Relaxed surfaces of Ru2AlGeGa (I41/amd)

Miller indices refer to the conventional cell with roughly a = 4.4 Å, c = 28.2 Å. A slab's termination, or an adsorbate's site, needn't be the most stable one. Unless it was free, the lattice is the bulk crystal's, which may come from another functional.

A (001) slab (4 Al, 4 Ga, 4 Ge and 8 Ru atoms), relaxed in RPBE:
20
Lattice="4.4777 0 0 0 4.4777 0 0 0 27.269" pbc="T T F"
Ge 2.239 2.239 7.163
Ga 0 0 7.285
Ru 2.239 0 8.569
Ru 0 2.239 8.564
Al 0 0 10.016
Al 2.239 2.239 10.02
Ru 2.239 0 11.596
Ru 0 2.239 11.601
Ge 0 0 12.815
Ga 2.239 2.239 12.87
Ga 0 2.239 14.399
Ge 2.239 0 14.454
Ru 0 0 15.673
Ru 2.239 2.239 15.668
Al 0 2.239 17.249
Al 2.239 0 17.253
Ru 0 0 18.7
Ru 2.239 2.239 18.705
Ga 2.239 0 19.985
Ge 0 2.239 20.106

A (001) slab with H added as an adsorbate (8 Al, 8 Ga, 8 Ge, 1 H and 16 Ru atoms), relaxed in RPBE with the first 28 atoms held:
41
Lattice="4.4777 4.4777 0 -4.4777 4.4777 0 0 0 27.269" pbc="T T F"
Ge -2.239 2.239 5.913
Ge 2.239 2.239 5.913
Ga 0 0 6.035
Ga 0 4.478 6.035
Ru 0 2.239 7.314
Ru -2.239 4.478 7.319
Ru 2.239 4.478 7.319
Ru 0 6.717 7.314
Al 0 0 8.766
Al -2.239 2.239 8.77
Al 2.239 2.239 8.77
Al 0 4.478 8.766
Ru -2.239 4.478 10.346
Ru 2.239 4.478 10.346
Ru 0 2.239 10.351
Ru 0 6.717 10.351
Ge 0 0 11.565
Ga -2.239 2.239 11.62
Ga 2.239 2.239 11.62
Ge 0 4.478 11.565
Ga 0 2.239 13.149
Ga 0 6.717 13.149
Ge -2.239 4.478 13.204
Ge 2.239 4.478 13.204
Ru 0 0 14.423
Ru -2.239 2.239 14.418
Ru 2.239 2.239 14.418
Ru 0 4.478 14.423
Al 0 2.239 15.964
Al -2.238 4.478 16.008
Al 2.238 4.478 16.008
Al 0 6.716 16
Ru 0 0.027 17.475
Ru -2.21 2.239 17.483
Ru 2.21 2.239 17.483
Ru 0 4.45 17.478
Ge 0 2.238 18.839
Ga -2.24 4.477 18.752
Ga 2.24 4.477 18.752
Ge 0 6.716 18.827
H 0 2.24 20.398

A (001) slab with H added as an adsorbate (8 Al, 8 Ga, 8 Ge, 1 H and 16 Ru atoms), relaxed in RPBE with the first 28 atoms held:
41
Lattice="4.4777 4.4777 0 -4.4777 4.4777 0 0 0 27.269" pbc="T T F"
Ge -2.239 2.239 5.913
Ge 2.239 2.239 5.913
Ga 0 0 6.035
Ga 0 4.478 6.035
Ru 0 2.239 7.314
Ru -2.239 4.478 7.319
Ru 2.239 4.478 7.319
Ru 0 6.717 7.314
Al 0 0 8.766
Al -2.239 2.239 8.77
Al 2.239 2.239 8.77
Al 0 4.478 8.766
Ru -2.239 4.478 10.346
Ru 2.239 4.478 10.346
Ru 0 2.239 10.351
Ru 0 6.717 10.351
Ge 0 0 11.565
Ga -2.239 2.239 11.62
Ga 2.239 2.239 11.62
Ge 0 4.478 11.565
Ga 0 2.239 13.149
Ga 0 6.717 13.149
Ge -2.239 4.478 13.204
Ge 2.239 4.478 13.204
Ru 0 0 14.423
Ru -2.239 2.239 14.418
Ru 2.239 2.239 14.418
Ru 0 4.478 14.423
Al 0 2.239 15.973
Al 2.239 4.478 16.034
Al 0 6.717 15.973
Al -2.239 4.478 16.067
Ru -2.239 2.248 17.457
Ru -4.465 4.478 17.454
Ru -0.013 4.478 17.454
Ru -2.239 6.708 17.457
Ge 0 2.239 18.757
Ga 2.239 4.478 18.803
Ge 0 6.717 18.757
Ga -2.239 4.478 18.991
H -2.239 4.478 20.563

A (001) slab with CO added as an adsorbate (8 Al, 1 C, 8 Ga, 8 Ge, 1 O and 16 Ru atoms), relaxed in RPBE with the first 28 atoms held:
42
Lattice="4.4777 4.4777 0 -4.4777 4.4777 0 0 0 27.269" pbc="T T F"
Ge -2.239 2.239 5.913
Ge 2.239 2.239 5.913
Ga 0 0 6.035
Ga 0 4.478 6.035
Ru 0 2.239 7.314
Ru -2.239 4.478 7.319
Ru 2.239 4.478 7.319
Ru 0 6.717 7.314
Al 0 0 8.766
Al -2.239 2.239 8.77
Al 2.239 2.239 8.77
Al 0 4.478 8.766
Ru -2.239 4.478 10.346
Ru 2.239 4.478 10.346
Ru 0 2.239 10.351
Ru 0 6.717 10.351
Ge 0 0 11.565
Ga -2.239 2.239 11.62
Ga 2.239 2.239 11.62
Ge 0 4.478 11.565
Ga 0 2.239 13.149
Ga 0 6.717 13.149
Ge -2.239 4.478 13.204
Ge 2.239 4.478 13.204
Ru 0 0 14.423
Ru -2.239 2.239 14.418
Ru 2.239 2.239 14.418
Ru 0 4.478 14.423
Al 0 2.239 16.005
Al -2.237 4.478 16.017
Al 2.24 4.478 16.011
Al 0.001 6.716 16.005
Ru 2.241 2.253 17.457
Ru 0.019 4.478 17.453
Ru 4.464 4.478 17.452
Ru 2.241 6.703 17.458
Ga -2.236 4.478 18.749
Ga 2.243 4.478 18.777
Ge 0.004 2.239 18.874
Ge 0.003 6.717 18.874
C 2.254 4.476 20.958
O 2.25 4.468 22.104

A (001) slab with CO added as an adsorbate (8 Al, 1 C, 8 Ga, 8 Ge, 1 O and 16 Ru atoms), relaxed in RPBE with the first 28 atoms held:
42
Lattice="4.4777 4.4777 0 -4.4777 4.4777 0 0 0 27.269" pbc="T T F"
Ge -2.239 2.239 5.913
Ge 2.239 2.239 5.913
Ga 0 0 6.035
Ga 0 4.478 6.035
Ru 0 2.239 7.314
Ru -2.239 4.478 7.319
Ru 2.239 4.478 7.319
Ru 0 6.717 7.314
Al 0 0 8.766
Al -2.239 2.239 8.77
Al 2.239 2.239 8.77
Al 0 4.478 8.766
Ru -2.239 4.478 10.346
Ru 2.239 4.478 10.346
Ru 0 2.239 10.351
Ru 0 6.717 10.351
Ge 0 0 11.565
Ga -2.239 2.239 11.62
Ga 2.239 2.239 11.62
Ge 0 4.478 11.565
Ga 0 2.239 13.149
Ga 0 6.717 13.149
Ge -2.239 4.478 13.204
Ge 2.239 4.478 13.204
Ru 0 0 14.423
Ru -2.239 2.239 14.418
Ru 2.239 2.239 14.418
Ru 0 4.478 14.423
Al 0 2.239 16.005
Al -2.239 4.478 16.005
Al 2.239 4.478 16.005
Al 0 6.716 16.005
Ru 0 0.001 17.447
Ru 0 4.478 17.448
Ru -2.239 2.239 17.452
Ru 2.238 2.239 17.453
Ga -2.24 4.478 18.737
Ga 2.24 4.478 18.737
Ge 0 2.238 18.875
Ge 0 6.717 18.875
C 0.443 1.957 23.067
O 0.427 3.009 23.505
